Relaxed structures from a DFT study of Si on Mo's site in free-standing monolayer MoSi2N4

They can include metastable forms and reference structures, such as a clean host or a free molecule. Learned potentials proposed many of the starting structures, and made any amorphous part.

A slab (Mo35N144Si73, charge -2), relaxed in rev-vdW-DF2:
252
Lattice="17.4158 0 0 -8.7079 15.0825 0 0 0 23" pbc="T T F"
N 1.449 0.837 8.027
N 4.356 0.838 8
N 7.257 0.837 8
N 10.159 0.837 8.001
N 13.061 0.838 8
N 15.966 0.837 8.026
N 0 3.331 8.039
N 2.903 3.353 8
N 5.805 3.352 8.003
N 8.708 3.351 8.003
N 11.611 3.352 8.003
N 14.513 3.353 8
N -1.45 5.863 7.998
N 1.45 5.863 7.998
N 4.353 5.866 8.001
N 7.256 5.866 8.003
N 10.16 5.866 8.003
N 13.063 5.866 8
N -2.901 8.38 7.998
N 0 8.379 8
N 2.902 8.38 7.999
N 5.804 8.379 8.001
N 8.708 8.379 8.003
N 11.612 8.379 8
N -4.355 10.895 7.997
N -1.451 10.893 8
N 1.452 10.893 8
N 4.355 10.895 7.998
N 7.256 10.892 8
N 10.16 10.892 8
N -5.823 13.417 8.039
N -2.905 13.406 7.997
N 0 13.405 7.998
N 2.906 13.406 7.998
N 5.823 13.417 8.039
N 8.708 13.409 8.027
Si 2.898 1.673 8.519
Si 5.802 1.673 8.516
Si 8.708 1.673 8.515
Si 11.614 1.673 8.517
Si 14.518 1.673 8.519
Si -1.449 4.182 8.522
Si 1.449 4.182 8.522
Si 4.35 4.188 8.517
Si 7.255 4.189 8.516
Si 10.161 4.189 8.516
Si 13.066 4.188 8.517
Si -2.899 6.702 8.512
Si 0 6.7 8.514
Si 2.9 6.702 8.512
Si 5.803 6.705 8.515
Si 8.708 6.705 8.516
Si 11.613 6.704 8.515
Si -4.354 9.221 8.512
Si -1.451 9.217 8.513
Si 1.451 9.217 8.513
Si 4.354 9.221 8.512
Si 7.256 9.221 8.517
Si 10.16 9.221 8.516
Si -5.81 11.736 8.522
Si -2.905 11.732 8.514
Si 0 11.731 8.513
Si 2.906 11.732 8.514
Si 5.811 11.736 8.522
Si 8.708 11.737 8.519
Si -4.361 14.246 8.521
Si -1.454 14.243 8.512
Si 1.454 14.243 8.512
Si 4.361 14.246 8.522
Si 0 1.656 8.596
Si -7.274 14.255 8.596
Si 7.274 14.254 8.595
N 0 1.567 10.326
N 2.92 1.686 10.252
N 5.812 1.673 10.254
N 8.708 1.674 10.254
N 11.604 1.673 10.255
N 14.496 1.686 10.253
N -1.453 4.195 10.254
N 1.453 4.195 10.254
N 4.355 4.196 10.255
N 7.257 4.19 10.255
N 10.159 4.19 10.255
N 13.061 4.196 10.254
N -2.9 6.708 10.251
N 0 6.706 10.253
N 2.9 6.708 10.252
N 5.804 6.704 10.254
N 8.708 6.703 10.255
N 11.612 6.704 10.254
N -4.349 9.217 10.251
N -1.45 9.218 10.253
N 1.45 9.218 10.253
N 4.349 9.217 10.252
N 7.251 9.213 10.255
N 10.165 9.213 10.254
N -5.801 11.726 10.254
N -2.9 11.729 10.253
N 0 11.729 10.253
N 2.9 11.729 10.253
N 5.801 11.727 10.254
N 8.708 11.711 10.253
N -4.348 14.243 10.254
N -1.449 14.24 10.251
N 1.449 14.24 10.251
N 4.348 14.243 10.254
N -7.351 14.299 10.326
N 7.351 14.299 10.327
Si 0 -0.001 11.5
Mo 2.917 0.019 11.5
Mo 14.5 0.019 11.5
Mo 1.475 2.516 11.5
Mo 4.361 2.518 11.5
Mo 7.258 2.512 11.5
Mo 10.158 2.512 11.5
Mo 13.055 2.518 11.5
Mo 15.941 2.516 11.5
Mo -2.899 5.033 11.5
Mo 0 5.027 11.5
Mo 2.899 5.034 11.5
Mo 5.805 5.029 11.5
Mo 8.708 5.027 11.5
Mo 11.611 5.029 11.5
Mo -4.351 7.543 11.5
Mo -1.45 7.543 11.5
Mo 1.451 7.543 11.5
Mo 4.351 7.543 11.5
Mo 7.255 7.541 11.5
Mo 10.161 7.541 11.5
Mo 8.708 10.046 11.5
Mo -5.798 10.055 11.5
Mo -2.9 10.055 11.5
Mo 0 10.055 11.5
Mo 2.9 10.055 11.5
Mo 5.798 10.055 11.5
Mo 7.267 12.547 11.5
Mo 10.149 12.547 11.5
Mo -4.354 12.569 11.5
Mo -1.45 12.567 11.5
Mo 1.45 12.567 11.5
Mo 4.355 12.569 11.5
Mo -2.899 15.076 11.5
Mo 0 15.079 11.5
Mo 2.9 15.076 11.5
N 0 1.567 12.673
N 2.92 1.686 12.747
N 5.812 1.673 12.745
N 8.708 1.674 12.746
N 11.604 1.673 12.746
N 14.496 1.686 12.747
N -1.453 4.195 12.746
N 1.453 4.195 12.746
N 4.355 4.196 12.745
N 7.257 4.19 12.745
N 10.159 4.19 12.745
N 13.061 4.196 12.746
N -2.9 6.708 12.749
N 0 6.706 12.747
N 2.9 6.708 12.749
N 5.804 6.704 12.746
N 8.708 6.703 12.745
N 11.612 6.704 12.746
N -4.349 9.217 12.749
N -1.45 9.218 12.747
N 1.45 9.218 12.747
N 4.349 9.217 12.749
N 7.251 9.213 12.746
N 10.165 9.213 12.746
N -5.801 11.726 12.746
N -2.9 11.729 12.747
N 0 11.729 12.747
N 2.9 11.729 12.747
N 5.801 11.726 12.746
N 8.708 11.711 12.747
N -4.348 14.243 12.746
N -1.449 14.24 12.749
N 1.449 14.24 12.749
N 4.348 14.243 12.746
N -7.351 14.299 12.673
N 7.35 14.299 12.674
Si 0 1.656 14.404
Si -7.274 14.254 14.404
Si 7.274 14.254 14.405
Si 2.898 1.673 14.48
Si 5.802 1.673 14.483
Si 8.708 1.673 14.485
Si 11.614 1.673 14.483
Si 14.518 1.673 14.481
Si -1.449 4.182 14.478
Si 1.449 4.182 14.478
Si 4.35 4.188 14.483
Si 7.255 4.189 14.484
Si 10.161 4.189 14.484
Si 13.066 4.188 14.483
Si -2.899 6.702 14.488
Si 0 6.7 14.486
Si 2.9 6.702 14.488
Si 5.803 6.705 14.485
Si 8.708 6.705 14.484
Si 11.613 6.705 14.485
Si -4.354 9.221 14.488
Si -1.451 9.217 14.487
Si 1.451 9.217 14.487
Si 4.354 9.221 14.488
Si 7.256 9.221 14.483
Si 10.16 9.221 14.484
Si -5.81 11.736 14.478
Si -2.906 11.733 14.486
Si 0 11.731 14.487
Si 2.906 11.733 14.486
Si 5.811 11.736 14.478
Si 8.708 11.737 14.48
Si -4.361 14.246 14.478
Si -1.454 14.243 14.488
Si 1.454 14.243 14.488
Si 4.361 14.246 14.478
N 1.449 0.837 14.973
N 4.355 0.838 15
N 7.257 0.837 15
N 10.159 0.837 14.999
N 13.06 0.838 15
N 15.967 0.837 14.974
N 0 3.332 14.96
N 2.903 3.353 15
N 5.805 3.352 14.997
N 8.708 3.351 14.997
N 11.611 3.352 14.997
N 14.513 3.353 15
N -1.45 5.863 15.002
N 1.45 5.863 15.003
N 4.353 5.866 15
N 7.256 5.866 14.997
N 10.16 5.866 14.997
N 13.063 5.866 14.999
N -2.902 8.38 15.002
N 0 8.379 15
N 2.902 8.38 15.002
N 5.804 8.379 15
N 8.708 8.379 14.997
N 11.612 8.379 15
N -4.355 10.896 15.002
N -1.451 10.893 15
N 1.452 10.893 15
N 4.355 10.895 15.003
N 7.256 10.892 15
N 10.16 10.892 15
N -5.823 13.417 14.96
N -2.905 13.406 15.002
N 0 13.406 15.002
N 2.906 13.406 15.002
N 5.823 13.416 14.961
N 8.708 13.409 14.973
